Relaxed structures from a DFT study of randomly placed interstitial N atoms in RuAl (Pm-3m); 6.1 per 100 lattice sites

They can include metastable forms, forms that only their symmetry keeps from distorting, and reference structures, such as a clean host or a free molecule. Many lattices were held, and may come from another functional. Learned potentials proposed many of the starting structures, and made any amorphous part.

A periodic cell (106 Al, 13 N and 106 Ru atoms), relaxed in PBEsol with the lattice free:
225
Lattice="0 -12.1447 5.9848 2.9966 -6.0719 -11.9686 14.9915 3.037 2.9938" pbc="T T T"
Al 4.471 -7.571 -10.474
Ru 2.95 -9.128 -9.039
Ru 2.943 -6.055 -9.048
Ru 6.002 -6.093 -8.963
Ru 12.012 -6.088 -8.998
Ru 9.052 -6.048 -9.013
Ru 6.045 -9.055 -8.912
Al 4.48 -13.343 -7.512
Al 7.542 -10.651 -7.463
Al 4.489 -10.584 -7.484
Al 10.516 -10.6 -7.458
Al 10.557 -7.578 -7.477
Al 13.431 -7.625 -7.48
Al 4.167 -7.54 -7.547
Al 7.842 -7.528 -7.486
Al 4.449 -4.584 -7.52
Al 7.523 -4.565 -7.52
Al 10.542 -4.584 -7.531
Al 13.459 -4.542 -7.511
Al 16.392 -4.542 -7.535
N 5.996 -7.553 -7.447
Ru 3.007 -15.229 -6.02
Ru 6.002 -15.198 -5.999
Ru 2.937 -12.098 -6.009
Ru 5.974 -12.116 -5.995
Ru 2.966 -9.069 -6.013
Ru 6.004 -9.057 -5.989
Ru 9.027 -9.098 -5.952
Ru 11.969 -9.094 -5.954
Ru 17.943 -9.063 -6.007
Ru 11.998 -6.058 -5.984
Ru 14.888 -6.061 -6.005
Ru 5.966 -6.048 -5.982
Ru 9.063 -6.013 -5.987
Ru 3.011 -3.072 -6.036
Ru 5.993 -3.09 -6.04
Ru 9.016 -3.121 -6.015
Ru 12.009 -3.065 -5.991
Ru 14.923 -3.002 -6.023
Ru 9.015 -12.134 -5.944
Ru 12.014 -12.097 -5.923
Ru 14.943 -9.126 -5.934
Ru 2.943 -6.042 -5.94
Al 16.404 -4.537 -4.821
Al 4.485 -10.644 -4.554
Al 4.49 -16.758 -4.521
Al 7.503 -16.741 -4.513
Al 4.5 -13.683 -4.512
Al 7.492 -13.707 -4.514
Al 10.495 -13.664 -4.493
Al 13.46 -13.647 -4.497
Al 7.502 -10.936 -4.458
Al 10.511 -10.611 -4.458
Al 16.463 -10.636 -4.487
N 7.515 -9.097 -4.539
Al 4.448 -7.576 -4.475
Al 13.475 -7.56 -4.487
Al 16.416 -7.551 -4.518
Al 10.523 -7.52 -4.462
Al 7.548 -7.251 -4.477
Al 7.499 -4.554 -4.486
Al 1.511 -4.477 -4.46
Al 4.484 -4.512 -4.506
Al 10.534 -4.549 -4.46
Al 13.469 -4.515 -4.502
Al 7.532 -1.872 -4.517
Al 10.504 -1.633 -4.505
Al 13.453 -1.534 -4.475
Al 16.459 -1.507 -4.529
Al 13.48 -10.612 -4.446
Ru 5.985 -15.259 -3.05
Ru 8.994 -15.239 -3.067
Ru 12.006 -15.207 -3.061
Ru 2.965 -12.207 -3.054
Ru 6.027 -9.113 -3.067
Ru 2.995 -15.25 -3.04
Ru 14.937 -15.186 -3.028
Ru 6.013 -12.24 -2.996
Ru 14.94 -12.173 -3.022
Ru 11.967 -12.142 -2.96
Ru 3.018 -9.144 -3.006
Ru 12.011 -9.057 -3
Ru 14.968 -9.076 -2.977
Ru 8.986 -9.049 -3.017
Ru 5.945 -6.031 -2.982
Ru 12.031 -6.033 -2.975
Ru 14.959 -6 -3.003
N 16.445 -4.494 -2.987
Ru 9.04 -3.08 -2.967
Ru 3.05 -2.999 -3
Ru 6.018 -3.046 -2.987
Ru 12.021 -3.044 -2.971
Ru 14.976 -2.989 -2.953
Ru 9.02 -12.19 -2.946
Ru 2.995 -6.026 -2.947
Ru 9.008 -6.015 -2.949
Al 4.525 -10.703 -1.844
Al 7.486 -13.787 -1.55
Al 4.5 -13.743 -1.564
Al 10.495 -13.992 -1.529
Al 13.46 -13.684 -1.521
Al 16.433 -13.698 -1.541
N 10.495 -12.133 -1.476
Al 16.445 -10.969 -1.503
Al 1.496 -10.671 -1.488
Al 7.509 -10.59 -1.541
Al 13.474 -10.617 -1.489
Al 10.504 -10.283 -1.484
N 16.44 -9.134 -1.502
Al 4.506 -7.908 -1.517
Al 7.503 -7.568 -1.498
Al 10.515 -7.514 -1.494
Al 13.476 -7.547 -1.486
Al 16.428 -7.299 -1.47
N 4.545 -6.074 -1.465
Al 7.516 -4.514 -1.477
Al 10.54 -4.546 -1.454
Al 1.548 -4.218 -1.498
Al 7.54 -1.59 -1.489
Al 10.509 -1.557 -1.504
Al 1.525 -1.517 -1.48
Al 4.554 -1.496 -1.482
Al 13.444 -1.494 -1.487
Al 1.521 -7.948 -1.409
N 1.453 -6.091 -1.442
Al 13.49 -4.529 -1.429
Al 4.524 -4.222 -1.436
Al 16.454 -4.544 -1.158
Ru 3.089 -12.165 -0.062
Ru 6.041 -12.157 -0.002
Ru 8.977 -12.174 -0.02
Ru 14.898 -12.176 0.034
Ru 11.947 -12.148 0
N 4.567 -10.669 -0.006
Ru 6.007 -9.116 0.006
Ru 14.977 -9.117 0.024
Ru 8.982 -9.027 -0.004
Ru 12.028 -9.048 0.025
Ru 3.026 -6.09 0.02
Ru 5.986 -6.065 -0.002
Ru 12.013 -6.061 0.032
Ru 8.976 -6.038 0.002
Ru 6.063 -3.009 0.045
Ru 9.028 -3.045 0.009
Ru 12.033 -3.03 0.028
Ru 6.02 -0.05 0.019
Ru 9.032 -0.062 -0.008
Ru 11.94 -0.024 0.001
Ru 14.952 0.041 0.004
Ru 3.045 -9.193 0.078
Ru 14.932 -6.077 0.061
Ru 3.038 -2.96 0.061
Ru 14.989 -2.968 0.089
Ru 3.029 -0.046 0.057
Al 1.822 -13.65 1.457
Al 4.557 -13.737 1.463
N 7.512 -12.167 1.458
Al 1.527 -10.694 1.539
Al 16.51 -10.696 1.466
Al 13.431 -10.618 1.499
Al 10.486 -10.537 1.483
Al 7.548 -10.318 1.518
Al 1.534 -7.618 1.541
Al 7.501 -7.507 1.51
Al 10.484 -7.539 1.486
Al 10.511 -4.55 1.482
Al 1.815 -4.484 1.527
Al 4.567 -4.477 1.517
Al 7.524 -4.539 1.501
Al 10.495 -1.562 1.506
Al 4.576 -1.521 1.535
Al 7.544 -1.532 1.516
Al 13.418 -1.46 1.507
Al 7.528 1.475 1.462
Al 10.467 1.501 1.454
Al 13.41 1.518 1.486
Al 4.517 -7.597 1.553
Al 13.487 -7.589 1.562
Al 13.487 -4.584 1.556
Al 4.52 -10.612 1.833
Ru 9.015 -12.183 2.927
Ru 11.914 -12.167 2.931
Ru 3.073 -12.19 3.013
Ru 6.058 -12.196 2.966
Ru 14.958 -12.153 3.002
Ru 6.01 -9.068 3.048
Ru 11.918 -9.064 2.986
Ru 15.001 -9.145 2.973
Ru 9.003 -9.046 3.032
Ru 11.988 -6.059 3.014
Ru 3.054 -6.029 2.965
Ru 6.002 -6.026 2.969
Ru 9.04 -6.012 2.985
Ru 9.017 -3.052 2.998
Ru 11.993 -3.07 2.986
Ru 6.063 -3.039 3.023
Ru 15.026 -3.003 3.015
Ru 11.917 0.015 2.965
Ru 14.951 0.01 2.991
Ru 14.94 2.976 2.97
Ru 3.018 -9.091 3.055
Ru 15 -6.12 3.084
Al 1.512 -10.966 4.489
Al 7.526 -10.937 4.52
Al 10.447 -10.661 4.47
Al 13.139 -10.631 4.456
N 14.98 -10.641 4.463
N 1.505 -9.116 4.497
N 7.5 -9.093 4.52
Al 13.447 -7.608 4.507
Al 4.507 -7.504 4.52
Al 10.5 -7.509 4.516
Al 7.531 -7.247 4.489
Al 13.466 -4.569 4.512
Al 10.496 -4.539 4.522
Al 13.129 -1.506 4.488
N 14.97 -1.52 4.45
Al 4.523 -10.704 4.558
Ru 14.958 -9.156 5.953
Ru 5.998 -9.117 5.973
Ru 8.985 -9.097 5.971
Ru 11.914 -9.095 5.986
Ru 12.005 -6.063 6.003
Ru 14.993 -6.092 6.003
Al 13.457 -7.637 7.467

A periodic cell (106 Al, 13 N and 106 Ru atoms), relaxed in PBEsol with the lattice free:
225
Lattice="-3.0159 6.0071 -12.0442 3.0238 -12.0098 -6.0219 -15.0729 -2.9927 0.0038" pbc="T T T"
Al -13.6 -7.51 -16.563
Al -4.477 -7.488 -16.562
Al -4.522 -4.529 -16.57
Al -1.466 -4.503 -16.581
Al -10.536 -7.54 -16.513
Al -7.542 -7.5 -16.547
Al -7.516 -4.489 -16.504
Al -10.566 -4.426 -16.208
Ru -12.088 -9.03 -15.083
Ru -8.994 -9.013 -15.081
Ru -6.044 -6.014 -15.071
Ru -3.014 -5.955 -15.05
Ru -15.073 -3.05 -15.087
N -1.496 -1.555 -15.063
Ru -15.049 -5.995 -15.045
Ru -12.092 -6.021 -15.027
Ru -9.045 -5.993 -15.004
Ru 0.002 -5.995 -15.049
Ru -12.166 -2.961 -15.036
Ru -5.951 -3.039 -15.04
Ru -2.974 -3.025 -15.049
Ru -9.006 -2.949 -14.996
Al -16.583 -1.405 -14.081
Al -10.551 -7.822 -13.553
Al -4.535 -7.464 -13.555
Al -1.525 -7.455 -13.553
Al -13.632 -1.453 -13.569
Al -4.493 1.527 -13.608
Al -10.509 -10.468 -13.54
Al -13.585 -10.445 -13.487
Al -13.575 -7.547 -13.519
Al -7.502 -7.523 -13.549
N -10.555 -5.984 -13.528
Al -13.589 -4.467 -13.488
Al -7.488 -4.495 -13.543
Al -4.521 -4.531 -13.525
Al -1.478 -4.524 -13.515
Al -10.638 -4.152 -13.462
Al -4.456 -1.578 -13.484
N -9.038 -1.458 -13.507
Al -7.188 -1.521 -13.5
Al -10.891 -1.428 -13.514
Al -7.43 1.466 -13.543
Al -1.492 -1.556 -13.227
N -16.594 -1.467 -12.32
Ru -6 -8.983 -12.065
Ru -3.036 -8.97 -12.055
Ru -9.058 -5.972 -12.055
Ru -15.099 0.07 -12.082
Ru -15.083 3.025 -12.078
Ru -9.01 2.995 -12.097
Ru -5.968 3.012 -12.061
Ru -2.989 3.021 -12.088
Ru -12.07 -9.047 -12.014
Ru -8.984 -9.007 -12.04
Ru -0.087 -8.914 -11.993
Ru -15.016 -6.022 -12
Ru -12.053 -6.008 -12.05
Ru -6.052 -6 -12.013
Ru -3.014 -6.002 -12.039
Ru -0.015 -5.995 -12.015
Ru -6.015 -3.076 -11.976
Ru -2.998 -3.064 -12.004
Ru -15.103 -2.935 -11.994
Ru -12.169 -2.944 -11.954
Ru -9.028 -2.944 -12.015
Ru -8.992 0.035 -12.044
Ru -5.926 0.013 -11.998
Ru -12.121 0.077 -12.016
Ru -2.995 0.056 -12.002
Ru -12.059 3.003 -12.003
Al -7.472 -10.462 -10.562
Al -4.502 -10.481 -10.571
Al -10.553 -7.56 -10.58
Al -7.532 -7.498 -10.555
Al -10.51 1.517 -10.567
Al -16.613 1.564 -10.55
Al -13.628 -10.47 -10.502
Al -10.483 -10.476 -10.52
Al -13.559 -7.53 -10.52
Al -4.507 -7.482 -10.549
Al -1.547 -7.489 -10.515
Al -4.488 -4.58 -10.496
Al -13.588 -4.526 -10.514
Al -7.574 -4.502 -10.519
Al -1.506 -4.527 -10.521
Al -10.587 -4.45 -10.545
Al -4.516 -1.856 -10.476
Al -1.484 -1.565 -10.49
Al -7.492 -1.512 -10.502
Al -13.578 -1.389 -10.506
Al -10.597 -1.437 -10.537
Al -16.532 -1.335 -10.546
N -4.456 -0.025 -10.492
Al -13.602 1.535 -10.521
Al -7.492 1.549 -10.542
Al -4.518 1.825 -10.491
Al -4.526 4.551 -10.513
Ru -12.071 -11.996 -9.066
Ru -5.982 -11.976 -9.092
Ru -12.055 -9.035 -9.054
Ru -9.044 -9.002 -9.067
Ru -5.984 -8.934 -9.065
Ru -12.027 -6.04 -9.105
Ru -9.095 -6.042 -9.115
Ru -9.115 -2.962 -9.084
Ru -9.002 0.022 -9.082
Ru -12.035 0.078 -9.051
Ru -9.02 3.029 -9.079
Ru -9.008 -12.01 -9.01
Ru -3.032 -9.03 -9.027
Ru -0.067 -8.969 -8.986
Ru -6.04 -6.013 -8.997
Ru -2.983 -6.05 -9.034
Ru -0.015 -6.011 -9.023
Ru -6.059 -3.058 -8.951
Ru -15.099 -2.972 -8.952
Ru -12.109 -2.975 -9.02
Ru -2.964 -3.013 -8.976
Ru -0.012 -3.029 -9.041
Ru -5.982 -0.01 -9.017
Ru -2.979 0.042 -9.016
Ru -15.101 0.053 -8.965
Ru -2.988 3.041 -8.963
Ru -6.033 3.057 -9.003
N -1.506 1.503 -8.788
Al -7.465 -10.451 -7.837
Al -10.568 -10.506 -7.575
Al -10.548 -7.525 -7.575
Al -7.585 -7.516 -7.568
Al 1.508 -7.512 -7.569
Al -10.574 -4.541 -7.565
Al -7.899 -4.537 -7.566
Al -10.527 -1.434 -7.554
Al -10.488 1.535 -7.567
Al -7.538 1.529 -7.56
Al -10.875 -13.536 -7.528
N -9.062 -13.498 -7.517
Al -4.554 -10.478 -7.533
Al -1.508 -10.524 -7.522
Al 1.465 -10.497 -7.518
Al -13.547 -7.546 -7.55
Al -4.487 -7.537 -7.51
Al -1.526 -7.539 -7.513
Al -13.536 -4.846 -7.544
N -6.059 -4.557 -7.471
Al -4.214 -4.583 -7.517
Al -1.473 -4.523 -7.515
N -13.561 -3.003 -7.516
Al -7.569 -1.493 -7.54
Al -4.503 -1.513 -7.511
Al -1.517 -1.545 -7.473
Al -13.48 -1.152 -7.497
Al -4.556 1.556 -7.469
Al -1.557 1.611 -7.033
Ru -12.041 -12.004 -6.051
Ru -12.002 -9.003 -6.074
Ru -0.01 -6.015 -6.075
Ru -12.028 -3.001 -6.056
Ru -6.056 -0.002 -6.059
Ru -9.015 -12.016 -6.025
Ru -6.045 -11.966 -5.957
Ru -3.035 -12.033 -6.03
Ru 0.036 -11.976 -5.988
N -7.543 -10.502 -5.996
Ru -3.026 -9.072 -6.02
Ru -9.038 -9.047 -6.029
Ru -6.045 -8.989 -5.975
Ru -0.019 -9.048 -6.044
Ru -9.08 -6.077 -6.03
Ru -6.042 -6.069 -6.006
Ru -2.956 -6.083 -6.011
Ru -12.021 -6.038 -6.044
Ru -6.016 -3.066 -5.992
Ru -15.002 -2.973 -6.007
Ru -9.061 -2.986 -6.042
Ru -3.02 -3.02 -5.981
Ru -0.029 -3.007 -6.017
Ru -9.025 0.033 -6.048
Ru -3.033 -0.001 -6.034
Ru -11.969 0.082 -6.007
Ru -15.037 0.085 -5.949
Al 1.508 -7.505 -4.855
Al -1.49 -7.575 -4.557
Al -13.556 -7.513 -4.647
Al -10.531 -4.484 -4.58
Al -7.561 -1.483 -4.572
Al -1.549 -1.47 -4.557
Al -13.252 -1.444 -4.559
Al -10.553 -10.532 -4.537
Al -4.45 -7.572 -4.498
Al -10.571 -7.526 -4.535
Al -7.589 -7.499 -4.478
Al -4.447 -4.877 -4.474
Al -7.591 -4.563 -4.539
Al -1.472 -4.57 -4.543
Al -13.516 -4.538 -4.539
N -4.535 -3.036 -4.513
N -15.098 -1.478 -4.534
Al -10.477 -1.478 -4.548
Al -4.527 -1.189 -4.517
Al -4.599 1.54 -4.514
Al -1.862 1.565 -4.437
Ru -12.005 -5.936 -3.092
Ru -15.098 -2.994 -3.091
Ru -8.998 -3.023 -3.062
Ru -3.002 -3.018 -3.059
Ru -0.069 -2.95 -3.105
Ru -2.892 -6.056 -2.972
Ru 0.002 -6.079 -3.03
Ru -9.089 -5.972 -3.044
Ru -6.041 -6.019 -2.986
Ru -12.025 -2.981 -3.031
Ru -6.015 -3.02 -3.036
Ru -6.069 -0.002 -2.979
Ru -3.019 0.02 -2.989
Al -13.59 -4.477 -1.599
Al -10.271 -1.512 -1.553
Al -10.52 -4.476 -1.528
Al -7.59 -4.508 -1.502
Al -7.805 -1.479 -1.488
N -5.995 -1.53 -1.528
Al -4.18 -1.48 -1.472
Al -1.476 -1.487 -1.534
Ru -0.035 -0.044 -0.018

A periodic cell (106 Al, 13 N and 106 Ru atoms), relaxed in PBEsol with the lattice free:
225
Lattice="0.0086 -5.9848 12.0519 -9.0667 8.9777 6.0198 -12.0856 -8.9692 -3.0175" pbc="T T T"
Al -13.6 -7.423 -1.556
Al -10.624 -7.124 -1.561
Ru -12.086 -8.957 -0.098
Ru -9.03 -5.921 -0.058
Ru -15.069 -5.986 -0.046
Ru -12.128 -5.905 -0.039
Ru -9.038 -2.974 0.026
Ru -6.017 -3.009 -0.049
Al -10.565 -7.416 1.141
Al -13.598 -7.466 1.417
Al -10.576 -4.456 1.422
Al -4.528 -4.538 1.394
Al -1.559 -1.513 1.428
Al -16.26 -4.517 1.525
Al -13.569 -4.491 1.491
Al -7.519 -4.499 1.465
Al -16.285 -1.523 1.511
Al -13.593 -1.464 1.48
Al -10.586 -1.496 1.489
Al -7.466 -1.496 1.489
Al -4.513 -1.494 1.465
Al -4.507 1.521 1.479
Ru -6.005 -3.017 2.919
Ru -3.024 -3.03 2.922
Ru -12.118 0.019 2.934
Ru -3.004 0.032 2.947
Ru -12.086 -8.962 2.981
Ru -9.088 -8.943 2.966
N -10.563 -7.495 2.972
Ru -12.07 -6.038 2.982
Ru -9.036 -5.995 2.96
Ru -6.047 -6.041 2.956
Ru -18.119 -3.035 2.977
Ru -12.118 -3.012 2.956
Ru -9.013 -2.988 2.974
Ru -18.172 -0.053 2.955
Ru -15.121 0.045 2.998
Ru -9.02 -0.039 3.018
Ru -5.974 0.056 2.98
Ru -9.069 2.897 2.998
Ru -6.014 3.013 3.045
Ru -15.034 -6.046 3.055
Ru -15.041 -3.013 3.06
Al -10.585 -4.473 4.193
Al -4.525 -4.493 4.2
Al -1.526 -1.497 4.176
Al -7.479 -4.509 4.444
Al -10.86 -1.484 4.417
Al -4.469 -1.481 4.421
N -19.638 0.018 4.426
Al -16.589 -4.517 4.519
Al -13.554 -4.517 4.51
Al -19.724 -1.818 4.457
Al -16.567 -1.545 4.474
Al -13.607 -1.486 4.496
N -9.01 -1.529 4.502
Al -7.164 -1.495 4.488
Al -10.594 1.444 4.506
Al -16.622 1.522 4.462
Al -13.599 1.48 4.466
Al -7.524 1.457 4.537
Al -4.456 1.488 4.518
Al -10.617 4.418 4.488
Al -7.895 4.43 4.513
N -6.034 4.417 4.522
Al -13.555 4.468 4.48
Al -10.599 -10.427 4.609
Al -13.573 -7.453 4.613
Al -7.552 -7.466 4.562
Al -10.554 -7.466 4.809
Al -13.61 -10.408 4.868
Ru -18.142 -2.985 5.925
Ru -18.139 -0.01 5.898
Ru -15.139 3.011 5.913
Ru -9.067 -8.925 6.049
N -4.498 -4.475 6.044
N -10.505 -4.439 6.037
Ru -15.095 -3.007 6.034
Ru -12.038 -3.001 6.028
Ru -9.008 -2.989 6.001
Ru -5.974 -3.012 6.046
Ru -3.02 -2.973 6.035
Ru -0.071 -2.915 6.049
N -1.533 -1.461 6.029
Ru -9.047 -0.069 6.001
Ru -15.167 -0.048 5.967
Ru -12.095 -0.049 5.994
Ru -5.941 0.013 6.044
Ru -2.981 -0.009 6.04
Ru -9.094 2.886 6.048
Ru -12.08 2.956 5.963
Ru -6.027 2.994 6.033
Ru -9.166 5.916 6.011
Ru -12.098 5.953 5.987
Ru -12.093 -11.938 6.073
Ru -15.137 -8.896 6.089
Ru -12.083 -8.906 6.097
Ru -15.112 -5.967 6.063
Ru -6.018 -5.965 6.054
Ru -12.031 -5.938 6.075
Ru -9.005 -5.91 6.054
Al -13.644 1.476 7.172
Al -19.655 -1.473 7.426
Al -16.628 1.486 7.403
Al -7.875 -10.456 7.534
N -15.162 -4.462 7.528
Al -16.686 -1.474 7.478
Al -13.596 -1.491 7.495
Al -7.469 -1.488 7.536
Al -10.587 1.426 7.49
Al -7.543 1.419 7.507
Al -10.611 4.404 7.495
Al -7.619 4.418 7.504
Al -13.609 -10.387 7.594
Al -10.604 -10.42 7.556
Al -16.691 -7.491 7.565
Al -7.552 -7.453 7.553
Al -4.47 -7.472 7.608
Al -13.58 -7.437 7.576
Al -10.532 -7.445 7.62
Al -13.331 -4.452 7.579
Al -7.489 -4.463 7.632
Al -1.506 -4.452 7.614
Al -16.99 -4.426 7.557
Al -10.589 -1.498 7.555
Al -4.506 -1.479 7.616
Al -4.52 1.512 7.567
Al -10.472 -4.469 7.877
Al -4.519 -4.489 7.89
Ru -9.073 -11.974 9.015
Ru -12.117 -11.894 8.999
Ru -6.022 -8.976 9.041
Ru -15.12 -8.908 9.05
Ru -15.171 -5.941 9.019
Ru -15.168 -2.932 9.032
Ru -15.146 -0.014 9.036
Ru -12.119 -0.026 9.035
Ru -9.082 -0.043 8.998
N -13.625 1.44 9.014
Ru -12.088 2.917 8.995
Ru -9.094 2.949 9.046
Ru -6.104 2.965 9.032
Ru -9.132 5.944 8.967
Ru -12.076 -8.892 9.072
Ru -9.066 -8.933 9.075
Ru -18.22 -5.986 9.071
Ru -12.069 -5.966 9.101
Ru -8.974 -6.007 9.093
Ru -6.034 -6.034 9.096
Ru -2.988 -5.989 9.093
Ru -6.025 -2.962 9.108
Ru -3.018 -2.965 9.126
Ru -18.218 -2.894 9.052
Ru -12.074 -2.94 9.097
Ru -8.978 -2.936 9.053
Ru -6.016 -0.02 9.052
Al -13.589 -10.416 10.504
Al -10.571 -10.391 10.534
Al -7.576 -10.433 10.512
Al -16.605 -7.46 10.544
Al -13.633 -7.436 10.543
Al -16.728 -4.45 10.537
Al -16.689 -1.449 10.549
Al -10.606 4.489 10.472
Al -7.631 4.822 10.533
Al -10.515 -7.466 10.596
Al -7.52 -7.501 10.587
Al -4.5 -7.485 10.561
N -12.049 -4.482 10.575
Al -10.204 -4.485 10.608
Al -7.473 -4.483 10.592
Al -4.531 -4.482 10.612
Al -1.511 -4.463 10.566
Al -19.702 -4.439 10.55
Al -13.891 -4.433 10.554
Al -13.616 -1.472 10.587
Al -10.517 -1.48 10.565
Al -7.519 -1.507 10.603
Al -4.536 -1.469 10.602
Al -7.565 1.156 10.564
Al -10.57 1.453 10.555
N -7.611 2.99 10.55
Al -13.574 1.454 10.851
Ru -15.051 -8.965 12.016
Ru -12.09 -8.924 12.034
Ru -12.072 -5.961 12.044
Ru -2.999 -5.968 12.042
Ru -0.012 -5.97 12.043
Ru -15.141 -5.939 12.016
Ru -18.189 -3.002 12.033
Ru -12.038 -3.007 12.035
Ru -9.108 3.026 12.041
Ru -18.17 -6.018 12.051
Ru -8.99 -6.014 12.118
Ru -6 -5.99 12.062
Ru -8.996 -2.985 12.095
Ru -6.018 -2.98 12.115
Ru -3.009 -2.961 12.059
Ru -15.169 -2.937 12.053
Ru -15.133 0.015 12.103
Ru -12.022 -0.007 12.071
Ru -9.087 -0.029 12.09
Ru -12.057 3.045 12.069
Ru -6.036 -0.016 12.157
N -18.131 -7.458 13.529
Al -16.639 -4.477 13.534
Al -13.625 -4.48 13.528
Al -19.685 -4.437 13.536
Al -10.523 -4.528 13.552
Al -7.503 -4.498 13.568
Al -10.54 -1.561 13.566
N -15.102 -1.475 13.578
Al -13.272 -1.498 13.57
Al -7.574 -1.511 13.589
Al -4.467 -1.489 13.563
Al -10.582 1.524 13.554
Al -7.639 1.468 13.57
Ru -12.054 -3.055 15.038
Ru -15.11 -2.97 15.027
Ru -9.137 -0.04 15.023
Ru -12.044 0.013 15.085
Ru -6.037 -0.016 15.072
Ru -9.103 3.018 15.057
Al -7.905 1.432 16.532
Al -10.606 1.491 16.581
